Relaxed structures: amorphous SiO2/HfO2 with an oxide layer of 50% Bi and 50% Na

Each slab has the added oxide between SiO2 below and HfO2 above. Learned potentials melted, quenched and relaxed it. DFT then relaxed only its middle, for up to 12 steps.

A slab (Bi4Hf24Na4O104Si24), relaxed in r2SCAN:
160
Lattice="10.5 0 0 0 10.5 0 0 0 29" pbc="T T F"
O 0.461 9.756 5.219
O 0.655 1.933 5.324
O 9.621 7.134 5.414
O 3.019 0.403 5.652
O 9.746 4.379 5.718
Si 1.363 0.512 5.828
Si 9.87 8.713 5.912
O 8.379 9.39 5.902
Si 10.28 2.947 6.309
O 5.738 10.232 6.331
Si 9.252 5.818 6.362
Si 4.124 10.233 6.709
O 8.962 2.128 6.847
O 7.651 5.815 6.767
O 4.944 6.432 6.845
O 3.642 8.702 6.77
Si 7.14 9.61 6.959
O 2.16 6.698 7.308
O 1.25 0.537 7.445
O 0.056 8.493 7.365
Si 3.674 7.267 7.48
O 0.745 3.134 7.624
Si 6.43 6.566 7.56
O 6.796 8.162 7.623
O 10.139 5.967 7.718
Si 0.728 7.141 7.961
O 7.773 0.113 8.073
O 4.055 0.388 8.203
Si 8.644 1.46 8.299
Si 0.999 1.764 8.481
O 10.074 1.25 9.094
O 6.143 5.999 9.081
O 3.961 7.389 9.075
O 7.862 2.356 9.411
O 2.251 1.904 9.466
O 0.905 7.248 9.542
Si 3.41 0.762 9.605
Si 5.298 7.142 10.005
O 6.182 8.39 10.329
Na 8.375 8.776 10.26
O 2.711 10.02 10.381
O 4.553 1.351 10.6
Si 8.023 2.567 11.037
Si 0.655 6.643 11.022
O 0.624 5.038 11.203
O 6.809 3.558 11.443
O 4.598 6.583 11.388
O 9.424 3.196 11.505
O 9.732 7.275 11.46
O 7.937 1.109 11.776
Na 5.883 9.981 11.752
O 4.063 3.659 11.908
O 1.94 7.119 11.875
Si 4.123 2.024 12.042
Si 2.56 9.968 12
Si 10.438 4.128 12.387
Si 3.459 7.189 12.363
O 3.658 8.86 12.545
O 8.011 9.178 12.51
O 1.064 9.731 12.466
O 3.057 0.931 12.617
Si 5.657 3.73 12.58
Si 8.209 0.156 13.111
O 5.377 2.126 13.07
Bi 8.711 7.203 13.296
O 0.912 3.365 13.404
O 9.602 5.083 13.459
O 5.973 4.858 13.611
O 9.667 0.313 13.815
O 3.607 6.448 13.783
Si 0.36 9.697 13.972
O 6.968 0.434 14.103
O 10.272 8.196 14.232
Na 2.732 4.419 14.447
Na 3.698 10.444 14.839
Bi 5.446 6.784 14.862
O 1.502 9.922 15.084
Bi 10.075 3.866 15.396
O 6.696 2.687 15.519
Si 6.734 1.019 15.637
O 4.145 8.198 15.717
O 1.121 5.039 16.07
O 5.158 5.044 16.106
O 7.933 5.006 16.119
Bi 2.128 7.896 16.109
O 5.28 0.526 16.156
Si 6.567 4.112 16.239
O 8.063 0.506 16.358
O 2.588 9.152 17.747
O 6.433 3.953 17.876
O 9.928 4.031 17.9
O 2.962 6.561 17.936
O 3.022 4.048 18.018
O 6.548 9.336 18.017
O 10.048 9.325 18.016
O 2.978 1.176 18.108
O 10.094 1.338 18.095
O 6.471 6.5 18.125
O 9.975 6.544 18.063
Hf 4.889 0.13 18.204
O 6.519 1.341 18.244
Hf 1.218 5.179 18.241
Hf 8.302 0.037 18.306
Hf 8.297 5.365 18.341
Hf 4.668 5.279 18.375
Hf 1.184 0.047 18.476
Hf 3.006 2.642 19.546
Hf 6.473 7.981 19.523
Hf 9.963 2.693 19.562
Hf 2.923 7.919 19.557
Hf 9.981 7.948 19.564
O 4.609 9.077 19.56
Hf 6.501 2.697 19.651
O 1.211 3.795 19.723
O 8.209 3.881 19.742
O 4.78 3.854 19.802
O 8.249 9.05 19.803
O 1.266 6.523 19.945
O 1.25 9.11 19.922
O 4.734 1.314 20.006
O 8.295 1.323 20.025
O 4.638 6.559 19.99
O 8.251 6.564 20.011
O 1.252 1.321 20.067
O 2.982 2.455 21.693
O 6.483 2.456 21.694
O 9.985 2.454 21.696
O 2.985 7.705 21.691
O 6.487 7.707 21.69
O 9.987 7.706 21.689
O 2.985 5.179 21.889
O 6.482 5.178 21.888
O 9.981 5.178 21.89
O 2.984 10.428 21.886
O 6.486 10.43 21.888
O 9.984 10.427 21.89
Hf 1.234 1.042 22.177
Hf 4.735 1.043 22.175
Hf 8.236 1.043 22.179
Hf 1.233 6.292 22.174
Hf 4.734 6.294 22.175
Hf 8.232 6.292 22.176
Hf 2.983 3.706 23.278
Hf 6.481 3.706 23.278
Hf 9.983 3.706 23.28
Hf 2.984 8.956 23.276
Hf 6.485 8.957 23.276
Hf 9.984 8.954 23.277
O 4.733 2.41 23.648
O 1.233 7.66 23.645
O 4.736 7.662 23.646
O 8.234 7.661 23.647
O 1.234 2.41 23.65
O 8.235 2.411 23.651
O 1.233 4.852 23.701
O 4.733 4.852 23.703
O 8.23 4.852 23.704
O 1.235 10.101 23.703
O 4.733 10.102 23.7
O 8.233 10.103 23.705

A slab (Bi4Hf24Na4O104Si24), relaxed in r2SCAN:
160
Lattice="10.5 0 0 0 10.5 0 0 0 29" pbc="T T F"
O 3.448 8.718 5.273
O 0.634 7.739 5.428
O 6.03 9.548 5.402
O 8.596 8.468 5.761
O 4.009 0.845 5.869
O 7.993 0.663 6.034
Si 2.166 7.961 5.999
Si 4.506 9.771 5.984
O 9.42 3.087 6.153
O 9.349 5.873 6.244
O 2.666 6.396 6.225
Si 7.485 9.611 6.175
O 3.148 3.468 6.336
Si 9.773 7.464 6.317
O 10.472 0.589 6.419
Si 9.185 1.55 6.712
Si 3.411 1.947 6.932
Si 2.521 4.906 6.933
Si 9.834 4.478 6.958
O 0.948 4.583 7.107
O 1.863 9.152 7.113
Si 1.078 0.036 7.474
O 2.069 1.305 7.59
O 4.611 9.432 7.582
O 7.209 9.273 7.738
O 10.144 7.732 7.894
O 4.399 2.02 8.229
O 8.902 1.745 8.312
O 3.348 5.159 8.29
O 9.188 4.302 8.446
Si 5.838 8.989 8.536
O 0.243 10.16 8.814
O 5.655 7.423 8.925
O 2.038 7.17 9.197
Si 0.396 7.226 9.266
Si 9.071 2.989 9.359
Si 3.028 5.975 9.668
O 10.486 5.775 9.825
O 5.765 9.835 9.867
Bi 4.214 2.874 10.148
O 6.519 5.264 10.205
O 10.452 3.157 10.257
O 7.818 3.03 10.383
Si 5.867 6.729 10.352
Si 10.284 9.777 10.354
O 2.242 4.795 10.511
O 0.006 8.187 10.471
Si 0.632 4.577 10.685
O 4.253 6.405 10.656
O 8.69 9.853 10.868
O 2.529 1.958 10.997
O 5.415 1.558 11.171
Si 5.21 10.486 11.234
Si 7.25 4.282 11.274
O 6.877 7.645 11.261
O 0.832 10.498 11.33
O 3.639 10.1 11.451
Si 2.316 0.564 11.802
O 8.508 5.08 11.856
Si 7.628 9.012 11.871
O 0.52 4.84 12.29
O 6.326 9.917 12.307
O 6.178 3.926 12.401
Si 9.559 5.052 13.082
O 8.47 8.761 13.229
O 2.181 0.649 13.382
O 9.625 6.499 13.742
Na 8.88 1.566 13.784
O 4.128 3.109 13.839
Bi 2.521 4.66 13.837
Si 5.762 3.339 13.914
O 9.411 3.784 14.001
O 6.62 1.986 14.146
Si 8.816 7.717 14.487
O 1.606 3.085 14.688
O 6.107 4.476 15.011
O 7.385 7.151 14.996
Hf 2.916 1.397 15.111
O 3.966 9.992 15.169
Bi 5.965 0.09 15.283
Na 1.222 9.372 15.352
O 1.2 5.452 15.459
O 9.703 8.305 15.666
Hf 10.311 3.605 15.938
O 9.41 1.84 16.01
O 2.595 7.725 16.033
O 4.742 1.72 16.095
O 1.514 1.009 16.299
Na 7.306 2.655 16.332
Hf 7.1 5.724 16.319
O 8.645 4.523 16.495
Si 1.81 6.447 16.594
Bi 4.208 8.603 17.376
O 6.173 0.045 17.543
O 8.702 9.997 17.54
O 2.821 5.609 17.56
O 5.598 6.302 17.621
Hf 10.174 1.02 17.723
O 0.642 6.808 17.674
O 0.437 3.111 17.786
O 8.142 6.779 17.785
O 5.902 3.363 17.914
O 0.676 9.719 17.883
Hf 9.604 8.273 17.968
Hf 4.867 1.568 18.178
O 3.484 10.494 18.34
O 3.361 2.897 18.447
Hf 4.536 4.718 18.521
O 2.99 8.07 19.045
O 8.722 1.363 19.162
Hf 7.419 10.348 19.269
Hf 1.658 3.279 19.419
Hf 6.9 6.956 19.421
Hf 1.904 9.849 19.434
Na 7.688 3.322 19.479
Hf 1.783 6.463 19.474
O 8.363 8.496 19.601
O 1.011 1.296 19.663
O 5.758 8.473 19.731
O 5.875 1.214 19.867
O 0.486 4.905 19.884
O 3.084 4.929 19.935
O 5.917 5.159 19.916
O 0.579 8.241 19.909
O 7.029 3.143 21.538
O 1.779 3.153 21.537
O 1.781 6.641 21.532
O 7.031 6.645 21.535
O 1.781 10.144 21.536
O 7.032 10.139 21.537
O 4.504 3.142 21.731
O 9.752 3.147 21.728
O 4.506 6.642 21.728
O 9.755 6.645 21.725
O 4.505 10.142 21.728
O 9.757 10.148 21.731
Hf 0.369 1.398 22.021
Hf 5.62 1.392 22.022
Hf 0.372 4.896 22.018
Hf 5.621 4.894 22.021
Hf 0.372 8.394 22.016
Hf 5.624 8.392 22.021
Hf 3.035 3.144 23.119
Hf 8.286 3.145 23.121
Hf 3.036 6.642 23.117
Hf 8.289 6.643 23.118
Hf 3.037 10.141 23.119
Hf 8.287 10.143 23.12
O 1.743 1.4 23.49
O 4.183 1.391 23.544
O 6.992 1.393 23.491
O 9.433 1.396 23.546
O 1.744 4.9 23.494
O 4.186 4.893 23.545
O 6.995 4.897 23.491
O 9.436 4.895 23.544
O 1.745 8.393 23.488
O 4.185 8.392 23.545
O 6.996 8.394 23.495
O 9.437 8.393 23.541

A slab (Bi4Hf24Na4O104Si24), relaxed in r2SCAN:
160
Lattice="10.5 0 0 0 10.5 0 0 0 29" pbc="T T F"
O 6.463 9.793 5.401
O 0.962 0.732 5.454
O 8.982 10.395 5.462
O 8.366 7.775 5.639
O 3.79 0.089 5.682
O 9.45 2.54 5.702
O 7.145 3.904 5.782
O 9.337 5.275 6.012
Si 7.912 9.303 5.98
Si 9.97 1.032 6.062
O 4.889 5.607 6.085
O 4.597 8.189 6.129
Si 5.062 9.721 6.239
Si 2.286 0.317 6.318
O 4.737 3.018 6.325
Si 8.681 3.822 6.35
Si 5.747 4.28 6.516
Si 9.066 6.73 6.694
Si 4.341 6.861 6.99
O 0.046 7.358 7.024
O 1.889 9.407 7.03
O 2.49 1.681 7.192
O 2.732 6.909 7.335
Si 3.699 2.698 7.515
Si 1.471 7.931 7.587
O 7.829 9.237 7.614
O 9.979 0.842 7.678
O 5.452 10.163 7.778
O 8.748 3.639 7.969
O 8.011 6.479 7.953
O 3.157 4.156 8.055
O 6.177 4.528 8.067
O 5.326 6.929 8.299
O 4.516 2.015 8.733
O 0.675 4.201 8.694
Si 6.609 5.971 8.674
Si 6.807 9.943 8.668
O 1.349 8.234 9.126
Si 9.521 0.721 9.227
O 7.857 0.583 9.27
Si 9.76 3.657 9.258
Si 2.165 4.273 9.357
O 9.805 2.163 9.883
O 6.213 9.229 9.958
O 2.511 0.16 10.056
Si 3.523 1.583 10.067
O 10.405 10.129 10.058
O 2.457 2.878 10.179
O 2.27 5.656 10.241
Si 1.406 9.428 10.213
O 6.783 5.929 10.257
O 9.338 4.525 10.551
Na 6.639 1.998 10.929
O 4.513 1.513 11.27
O 1.655 8.31 11.435
Si 1.824 6.64 11.523
Si 6.205 9.325 11.572
Si 6.884 6.388 11.813
O 6.946 7.97 12.033
O 7.066 0.061 12.132
Si 9.605 5.032 12.093
O 0.428 6.002 12.068
O 4.697 9.241 12.164
O 8.3 5.931 12.403
O 5.584 5.756 12.547
O 2.973 6.409 12.646
Na 3.24 1.068 12.933
O 9.657 3.934 13.259
O 9.66 0.104 13.545
Si 4.343 6.167 13.515
Si 4.446 9.181 13.795
Hf 7.78 0.078 14.025
O 2.925 9.545 14.143
O 4.684 7.598 14.258
O 5.54 10.155 14.494
O 4.047 5.068 14.645
O 7.685 1.982 14.708
Bi 0.847 0.056 14.791
O 2.836 2.18 14.757
Bi 2.055 4.004 14.921
O 7.959 8.807 14.984
O 7.653 5.427 15.081
Hf 8.842 3.606 15.161
Na 4.916 1.74 15.389
Na 2.466 7.62 15.489
Hf 8.723 7.089 15.632
O 0.24 8.71 15.706
O 10.426 2.396 15.815
O 10.147 5.462 15.81
Bi 6.072 5.165 16.795
O 7.75 3.696 17.014
O 7.142 7.167 16.999
Bi 5.684 8.88 17.003
O 2.129 4.352 17.067
O 1.542 0.149 17.344
O 4.277 7.386 17.343
O 9.45 0.171 17.527
O 4.792 3.235 17.538
O 1.601 7.284 17.527
O 4.531 0.569 17.576
O 9.51 7.284 17.573
Hf 0.238 1.822 17.745
Hf 0.433 5.591 17.759
Hf 0.344 8.962 17.796
O 10.142 3.737 18.031
Si 5.242 1.867 18.28
O 6.8 1.662 18.656
O 6.981 9.029 18.809
O 1.87 2.102 18.941
Hf 3.026 3.919 18.931
O 7.018 5.407 18.884
Hf 2.917 0.167 19.001
Hf 8.373 3.825 18.957
Hf 8.034 7.187 19.007
Hf 3.072 7.256 19.002
Hf 8.184 0.147 19.084
O 1.753 5.448 19.316
O 1.731 9.037 19.286
O 9.374 1.903 19.46
O 4.244 5.497 19.462
O 9.464 5.603 19.463
O 4.209 9.046 19.485
O 9.468 8.978 19.498
O 4.292 1.984 19.595
O 8.309 0.258 21.137
O 8.309 3.754 21.137
O 8.311 7.252 21.134
O 3.056 0.253 21.151
O 3.057 3.742 21.158
O 3.059 7.24 21.151
O 0.334 0.254 21.346
O 5.579 0.254 21.335
O 0.334 3.753 21.35
O 5.581 3.752 21.34
O 0.337 7.255 21.341
O 5.583 7.251 21.331
Hf 4.462 2.002 21.637
Hf 9.718 2.005 21.629
Hf 4.464 5.5 21.636
Hf 9.72 5.505 21.625
Hf 4.466 9.001 21.628
Hf 9.721 9.004 21.626
Hf 1.801 0.25 22.738
Hf 7.05 0.255 22.72
Hf 1.8 3.749 22.742
Hf 7.053 3.755 22.722
Hf 1.801 7.25 22.735
Hf 7.052 7.254 22.717
O 3.093 1.995 23.115
O 8.34 2.008 23.094
O 3.092 5.499 23.11
O 8.341 5.508 23.089
O 3.093 8.996 23.099
O 5.901 9.004 23.149
O 8.34 9.005 23.087
O 0.649 2.002 23.166
O 5.901 2.004 23.156
O 0.649 5.505 23.162
O 5.902 5.508 23.156
O 0.65 9.002 23.163

A slab (Bi4Hf24Na4O104Si24), relaxed in r2SCAN:
160
Lattice="10.5 0 0 0 10.5 0 0 0 29" pbc="T T F"
O 3.967 4.629 5.253
O 3.258 1.998 5.488
O 1.226 3.705 5.545
O 4.621 7.228 5.586
Si 2.859 3.557 5.848
O 6.643 5.344 5.916
Si 5.016 5.669 6
O 9.648 1.973 6.317
O 9.304 4.615 6.296
O 6.356 9.007 6.251
O 3.869 9.921 6.305
O 8.404 7.239 6.354
Si 10.417 3.417 6.527
Si 4.815 8.59 6.52
O 8.76 9.915 6.478
Si 3.644 0.997 6.735
Si 8.084 5.656 6.681
Si 7.81 8.662 6.883
Si 8.967 0.831 7.265
O 5.014 1.647 7.324
O 2.965 3.715 7.46
O 4.716 5.544 7.578
O 7.546 1.38 7.824
O 2.458 1.23 7.877
O 0.539 3.223 8.046
O 4.599 8.04 8.049
O 2.336 6.853 8.233
O 8.011 5.58 8.309
Si 2.073 2.758 8.412
Si 6.07 1.26 8.471
Si 3.93 6.607 8.476
O 7.625 8.585 8.516
O 9.85 0.458 8.56
O 5.637 10.237 8.839
O 10.43 6.488 9.033
O 0.984 8.976 9.125
Si 1.23 7.403 9.277
Si 9.083 5.729 9.556
Si 6.616 9.242 9.62
O 5.868 2.192 9.724
Si 10.373 9.981 9.79
O 2.495 3.165 9.919
O 4.154 6.185 10.026
O 9.391 4.343 10.334
O 5.663 8.332 10.594
O 9.51 8.849 10.564
O 8.373 6.64 10.7
O 1.883 7.234 10.743
O 7.353 10.199 10.71
O 0.243 0.503 10.985
Si 5.963 2.65 11.249
Si 3.221 3.56 11.316
O 4.845 3.844 11.285
Na 6.28 5.988 11.308
Si 3.158 6.483 11.308
O 7.419 3.163 11.536
Si 9.27 7.658 11.691
Si 8.917 3.787 11.824
O 3.793 10.136 11.794
O 2.74 5.019 11.902
Si 4.828 8.886 11.92
O 9.929 2.602 12.245
O 5.484 1.566 12.345
O 2.992 2.263 12.258
O 4.006 7.498 12.284
Si 7.549 9.81 12.287
Si 10.165 1.013 12.453
O 10.469 7.215 12.556
O 8.062 8.308 12.597
Si 3.968 1.017 12.709
O 8.632 0.378 12.816
O 6.003 9.519 12.892
O 8.684 4.849 12.969
O 0.688 0.589 13.587
Na 0.706 8.778 13.923
O 3.794 0.706 14.261
Bi 6.924 4.721 14.526
O 5.304 6.694 14.798
Na 9.98 5.146 14.962
O 8.038 6.401 15.191
Bi 3.24 5.322 15.252
Bi 6.767 7.96 15.314
Bi 1.997 1.018 15.488
O 4.697 3.889 15.716
O 8.163 3.705 15.767
O 1.462 4.247 15.763
O 1.448 9.569 15.848
Na 5.432 1.558 15.881
O 3.539 0.432 17.235
O 3.301 5.596 17.334
O 9.912 5.227 17.523
O 6.446 7.984 17.538
O 6.397 2.698 17.645
O 10.047 2.702 17.605
O 6.496 5.234 17.555
O 9.863 7.976 17.629
O 6.503 10.477 17.567
O 9.82 10.473 17.596
O 2.958 2.972 17.731
O 2.986 8.28 17.743
Hf 1.119 4.016 17.756
Hf 8.22 4.008 17.785
Hf 1.038 9.181 17.796
Hf 4.796 4.068 17.885
Hf 4.718 9.408 18.041
Hf 8.214 9.353 18.112
O 1.367 0.259 19.011
Hf 10.014 1.397 19.116
Hf 3.027 1.499 19.1
O 1.33 5.51 19.147
Hf 6.482 6.557 19.129
Hf 9.976 6.556 19.1
Hf 3.014 6.727 19.097
Hf 6.488 1.407 19.168
O 4.714 5.495 19.39
O 8.222 5.479 19.36
O 4.714 0.229 19.497
O 8.211 0.231 19.517
O 8.239 2.738 19.511
O 1.208 2.721 19.588
O 4.757 2.764 19.582
O 1.178 7.986 19.557
O 4.786 8.026 19.577
O 8.171 8 19.597
O 9.979 1.603 21.249
O 9.982 6.852 21.249
O 2.984 1.603 21.253
O 6.481 1.605 21.252
O 2.984 6.853 21.252
O 6.477 6.854 21.253
O 2.985 4.13 21.444
O 6.478 4.131 21.446
O 9.983 4.128 21.444
O 2.984 9.38 21.445
O 6.48 9.382 21.443
O 9.982 9.38 21.444
Hf 1.234 3.014 21.732
Hf 4.731 3.013 21.736
Hf 8.231 3.014 21.733
Hf 1.232 8.266 21.73
Hf 4.732 8.263 21.734
Hf 8.231 8.265 21.733
Hf 2.984 0.349 22.836
Hf 6.483 0.351 22.835
Hf 9.983 0.353 22.833
Hf 2.984 5.6 22.835
Hf 6.481 5.599 22.837
Hf 9.983 5.6 22.832
O 1.228 1.646 23.206
O 4.736 1.644 23.212
O 8.234 1.644 23.208
O 1.229 6.894 23.202
O 4.732 6.893 23.21
O 8.234 6.891 23.203
O 4.73 4.45 23.267
O 1.235 4.452 23.259
O 8.231 4.45 23.259
O 1.235 9.704 23.257
O 4.733 9.701 23.263
O 8.231 9.702 23.259

A slab (Bi4Hf24Na4O104Si24), relaxed in r2SCAN:
160
Lattice="10.5 0 0 0 10.5 0 0 0 29" pbc="T T F"
O 2.502 4.258 5.204
O 5.231 5.897 5.426
O 10.445 3.09 5.622
Si 3.899 4.96 5.853
O 7.493 2.953 6.047
O 7.966 6.501 6.082
Si 1.437 3.488 6.217
O 4.702 3.563 6.181
Si 9.06 3.06 6.562
Si 6.396 6.218 6.57
O 0.376 6.528 6.595
O 3.147 6.063 6.826
O 2.119 2.193 6.881
Si 6.14 3.351 6.93
Si 9.309 6.097 6.965
O 9.16 4.525 7.207
O 5.918 7.503 7.425
O 6.425 4.864 7.507
Si 1.668 5.991 7.516
O 9.197 1.808 7.596
O 1.319 4.409 7.576
O 5.834 2.175 7.999
O 3.481 0.656 8.245
O 5.696 10.062 8.164
Si 2.323 1.757 8.433
O 9.209 6.753 8.414
Si 6.169 8.598 8.585
Si 5.029 0.92 8.664
O 7.749 8.847 8.776
O 0.892 1.212 8.955
O 1.892 6.64 8.996
Si 9.854 1.72 9.078
O 3.023 2.9 9.417
Na 4.888 5.824 9.38
Si 8.815 7.859 9.499
O 9.634 3.221 9.57
O 5.388 7.95 9.848
O 10.147 8.712 9.772
O 9.299 0.653 10.15
O 5.157 1.081 10.241
Si 1.629 5.993 10.513
O 2.987 5.108 10.658
Si 3.698 3.612 10.76
O 5.336 4.032 10.823
O 0.216 5.218 10.779
Si 10.116 9.911 10.857
Si 9.66 3.958 11.012
O 8.191 7.423 10.956
Na 7.083 0.924 11.316
O 8.083 4.313 11.324
Si 5.074 8.379 11.404
O 3.623 9.101 11.38
O 1.143 9.951 11.389
O 1.663 7.276 11.482
O 6.423 9.191 11.873
O 10.276 2.809 11.956
Si 6.587 4.003 12.001
Si 2.125 8.735 11.974
O 3.227 2.986 12.13
O 9.07 9.61 12.057
Si 7.904 8.464 12.229
O 4.9 7.056 12.261
Bi 3.282 1.038 12.847
O 6.606 2.592 12.767
O 6.322 5.158 13.096
Si 0.091 2.486 13.549
O 2.109 8.903 13.556
Si 5.172 6.183 13.652
O 7.925 8.059 13.736
O 1.454 1.583 13.768
O 3.774 5.451 13.981
O 0.418 4.01 14.051
O 9.39 1.713 14.241
O 4.436 1.748 14.434
O 0.353 6.672 14.595
Na 10.299 9.976 14.711
O 5.62 7.155 14.837
Bi 6.431 2.192 14.98
Bi 3.299 3.679 15.147
Si 0.168 5.164 15.185
Bi 2.193 7.506 15.263
Hf 6.967 8.545 15.538
O 5.915 10.171 15.736
O 5.375 3.918 15.85
O 9.292 4.789 15.925
O 1.598 5.012 16.044
Na 9.407 2.313 16.309
O 1.225 9.02 16.348
O 8.735 9.287 16.315
O 3.62 0.737 17.514
O 6.483 8.268 17.459
O 7.438 3.174 17.587
O 3.419 3.451 17.577
O 10.295 0.442 17.715
O 7.107 5.784 17.71
O 3.659 5.932 17.679
O 3.644 8.753 17.735
O 0.151 3.419 17.827
O 0.115 6.071 17.81
Hf 5.351 10.05 17.847
Si 8.896 10.026 17.774
O 7.455 0.336 17.924
Hf 5.365 4.738 17.865
Hf 1.991 10.054 17.875
Hf 8.891 4.809 17.982
Hf 1.825 4.836 18.121
O 9.03 8.864 18.972
Hf 3.612 2.162 19.127
O 5.4 1.073 19.243
Hf 7.262 2.038 19.244
Hf 7.02 7.322 19.166
Hf 3.688 7.373 19.2
O 1.856 1.072 19.311
Hf 0.066 2.059 19.303
Hf 0.089 7.385 19.276
O 5.341 3.585 19.518
O 5.367 6.246 19.471
O 1.911 6.347 19.529
O 8.82 6.361 19.532
O 1.664 8.875 19.504
O 1.941 3.588 19.721
O 8.863 3.634 19.695
O 5.415 8.853 19.655
O 8.916 1.078 19.789
O 0.119 2.509 21.31
O 3.616 2.509 21.311
O 7.118 2.512 21.31
O 0.12 7.76 21.312
O 3.617 7.76 21.314
O 7.121 7.761 21.313
O 0.124 5.037 21.507
O 3.623 5.036 21.507
O 7.124 5.038 21.504
O 0.122 10.285 21.506
O 3.622 10.285 21.507
O 7.123 10.287 21.504
Hf 1.872 3.921 21.797
Hf 5.373 3.923 21.794
Hf 8.873 3.923 21.794
Hf 1.872 9.172 21.798
Hf 5.372 9.173 21.796
Hf 8.872 9.173 21.797
Hf 0.123 1.258 22.895
Hf 3.623 1.258 22.895
Hf 7.123 1.259 22.893
Hf 0.125 6.508 22.897
Hf 3.625 6.506 22.897
Hf 7.124 6.507 22.896
O 1.873 0.11 23.321
O 5.374 0.111 23.32
O 8.873 0.111 23.32
O 1.869 2.551 23.27
O 5.37 2.553 23.266
O 8.87 2.553 23.266
O 1.875 5.359 23.322
O 5.375 5.361 23.32
O 8.874 5.361 23.32
O 1.87 7.801 23.272
O 5.37 7.802 23.268
O 8.872 7.802 23.27

A slab (Bi4Hf24Na4O104Si24), relaxed in r2SCAN:
160
Lattice="10.5 0 0 0 10.5 0 0 0 29" pbc="T T F"
O 6.726 3.791 5.293
O 4.233 2.712 5.363
O 1.91 1.123 5.753
O 9.252 4.657 5.79
Si 5.255 3.833 5.979
O 4.84 5.424 5.957
O 0.233 6.815 6.106
O 0.331 9.541 6.128
Si 3.357 1.663 6.279
Si 7.985 3.82 6.321
O 4.16 0.255 6.507
O 8.288 2.269 6.64
O 8.543 8.26 6.582
Si 10.364 5.351 6.745
Si 10.164 8.204 6.742
Si 1.011 0.326 6.854
O 1.026 4.237 6.888
O 6.202 9.382 6.981
O 4.175 7.852 7.113
Si 4.406 6.244 7.323
Si 4.647 9.438 7.36
O 10.489 1.35 7.56
O 2.946 2.609 7.561
O 5.408 3.419 7.575
Si 7.622 9.087 7.635
O 7.623 4.59 7.711
O 3.037 5.492 7.714
Si 8.918 1.454 7.878
Si 2.288 4.052 7.889
O 8.337 10.475 7.972
O 1.908 10.267 8.079
O 9.9 5.67 8.277
O 10.433 8.205 8.356
O 5.475 5.844 8.531
Si 6.268 4.406 8.565
O 4.267 9.809 8.902
O 7.386 8.302 9.02
O 8.599 2.178 9.275
Si 10.288 6.881 9.283
Si 2.81 10.239 9.433
O 1.95 3.973 9.466
O 6.492 3.66 9.992
O 1.142 6.452 10.018
O 2.911 1.068 10.35
Si 7.553 2.453 10.506
O 9.214 7.206 10.465
Si 7.758 7.919 10.518
O 2.578 9.027 10.512
Si 1.498 4.99 10.649
O 6.628 1.143 10.856
O 6.708 6.857 11.147
O 7.723 9.29 11.384
Na 4.425 3.484 11.47
O 0.305 4.381 11.475
O 2.844 5.329 11.512
O 5.089 9.553 11.549
O 0.77 0.949 11.749
Si 3.537 9.153 11.831
Si 6.507 10.319 11.848
Si 2.359 1.222 11.937
O 8.26 2.902 11.863
O 2.876 2.504 12.651
Si 6.376 6.548 12.705
O 3.329 7.762 12.654
O 4.95 5.706 12.824
Si 3.379 6.14 12.785
O 2.924 10.332 12.754
Bi 9.832 0.322 13.054
Bi 9.514 4.069 13.125
O 6.801 0.224 13.379
O 7.478 5.563 13.357
O 6.205 7.903 13.544
O 9.908 2.144 14.036
O 2.499 5.755 14.108
Na 2.53 8.75 14.698
O 0.643 9.974 14.664
Na 7.725 1.882 15.014
Bi 6.67 9.163 15.183
Bi 6.701 5.322 15.45
Na 1.164 1.967 15.496
Si 3.091 5.651 15.649
O 8.735 10.233 15.552
O 8.349 4.018 15.658
O 3.935 4.266 15.749
O 3.81 7.121 15.813
Si 10.166 9.427 15.842
O 7.477 7.323 15.889
O 10.074 7.861 16.098
O 2.187 5.507 17.034
O 0.119 9.997 17.323
O 7.618 2.038 17.452
O 2.423 2.062 17.466
O 10.179 2.224 17.531
O 7.506 5.506 17.538
O 2.586 9.259 17.482
O 4.92 2.095 17.567
O 10.028 5.531 17.598
Hf 8.764 7.196 17.601
O 5.12 9.222 17.577
Hf 8.818 3.82 17.733
Hf 3.692 3.795 17.761
O 4.777 5.674 17.819
Hf 3.805 7.567 17.844
O 8.002 9.176 17.77
Hf 3.649 0.443 18.026
Hf 8.858 0.516 17.975
Hf 0.975 5.651 18.963
Hf 1.087 9.181 19.021
Hf 6.289 2.144 19.098
Hf 1.026 2.213 19.067
O 2.178 3.984 19.147
O 2.197 7.344 19.086
Hf 6.254 5.596 19.164
Hf 6.454 9.111 19.158
O 7.448 3.832 19.297
O 7.43 7.294 19.266
O 10.184 7.57 19.297
O 2.192 0.427 19.408
O 7.434 0.448 19.447
O 4.9 3.82 19.529
O 10.177 3.887 19.53
O 4.908 0.417 19.58
O 10.157 0.446 19.564
O 4.944 7.516 19.572
O 0.816 2.18 21.208
O 6.066 2.182 21.207
O 0.814 5.67 21.209
O 6.065 5.672 21.209
O 0.812 9.171 21.205
O 6.062 9.176 21.204
O 3.538 2.172 21.408
O 8.787 2.174 21.402
O 3.536 5.67 21.409
O 8.786 5.673 21.405
O 3.534 9.168 21.402
O 8.785 9.174 21.396
Hf 4.648 0.42 21.689
Hf 9.9 0.424 21.688
Hf 4.653 3.922 21.695
Hf 9.903 3.923 21.692
Hf 4.648 7.42 21.691
Hf 9.899 7.423 21.688
Hf 2.064 2.17 22.795
Hf 7.314 2.172 22.792
Hf 2.062 5.668 22.797
Hf 7.314 5.673 22.794
Hf 2.061 9.166 22.792
Hf 7.313 9.172 22.788
O 0.766 0.424 23.162
O 3.206 0.415 23.215
O 6.017 0.426 23.161
O 8.458 0.42 23.213
O 0.769 3.922 23.17
O 3.212 3.918 23.221
O 6.02 3.925 23.171
O 8.462 3.921 23.215
O 0.765 7.419 23.164
O 3.207 7.42 23.219
O 6.018 7.427 23.163
O 8.458 7.426 23.213
